Relaxed structures: TiAl3

In TiAl3, a fraction x of the Ti atoms was replaced by Nb. Every composition used one cell of 12 atoms with 3 of these sites, and the atoms and the lattice relaxed.

Ti2NbAl9 (P-3m1), relaxed in PBEsol (VASP):
{"group": "P-3m1", "cell": {"a": 5.599, "c": 6.839}, "sites": [["Al", "3e", 0, 0.5, 0], ["Al", "6i", 0.1678, 0.3356, 0.3352], ["Nb", "1a", 0, 0, 0], ["Ti", "2d", "1/3", "2/3", 0.6719]]}

Ti2NbAl9 (P-3m1), relaxed in LDA (Quantum ESPRESSO):
{"group": "P-3m1", "cell": {"a": 5.546, "c": 6.777}, "sites": [["Al", "3e", 0, 0.5, 0], ["Al", "6i", 0.1679, 0.3358, 0.3356], ["Nb", "1a", 0, 0, 0], ["Ti", "2d", "1/3", "2/3", 0.672]]}

Ti2NbAl9 (P-3m1), relaxed in BEEF-vdW (VASP):
{"group": "P-3m1", "cell": {"a": 5.633, "c": 6.882}, "sites": [["Al", "3e", 0, 0.5, 0], ["Al", "6i", 0.1679, 0.3358, 0.3355], ["Nb", "1a", 0, 0, 0], ["Ti", "2d", "1/3", "2/3", 0.672]]}

TiNb2Al9 (P-3m1), relaxed in PBEsol (VASP):
{"group": "P-3m1", "cell": {"a": 5.605, "c": 6.851}, "sites": [["Al", "3e", 0, 0.5, 0], ["Al", "6i", 0.1653, 0.3307, 0.3302], ["Nb", "2d", "1/3", "2/3", 0.6588], ["Ti", "1a", 0, 0, 0]]}

TiNb2Al9 (P-3m1), relaxed in LDA (Quantum ESPRESSO):
{"group": "P-3m1", "cell": {"a": 5.556, "c": 6.792}, "sites": [["Al", "3e", 0, 0.5, 0], ["Al", "6i", 0.1652, 0.3304, 0.3299], ["Nb", "2d", "1/3", "2/3", 0.6587], ["Ti", "1a", 0, 0, 0]]}

NbAl3 (R-3m), relaxed in r2SCAN (VASP):
{"group": "R-3m", "cell": {"a": 5.615, "c": 6.869}, "sites": [["Al", "9e", 0, 0.5, 0], ["Nb", "3a", 0, 0, 0]]}

NbAl3 (R-3m), relaxed in PBEsol (VASP):
{"group": "R-3m", "cell": {"a": 5.61, "c": 6.864}, "sites": [["Al", "9e", 0, 0.5, 0], ["Nb", "3a", 0, 0, 0]]}

NbAl3 (R-3m), relaxed in LDA (Quantum ESPRESSO):
{"group": "R-3m", "cell": {"a": 5.563, "c": 6.809}, "sites": [["Al", "9e", 0, 0.5, 0], ["Nb", "3a", 0, 0, 0]]}

NbAl3 (R-3m), relaxed in BEEF-vdW (VASP):
{"group": "R-3m", "cell": {"a": 5.648, "c": 6.909}, "sites": [["Al", "9e", 0, 0.5, 0], ["Nb", "3a", 0, 0, 0]]}
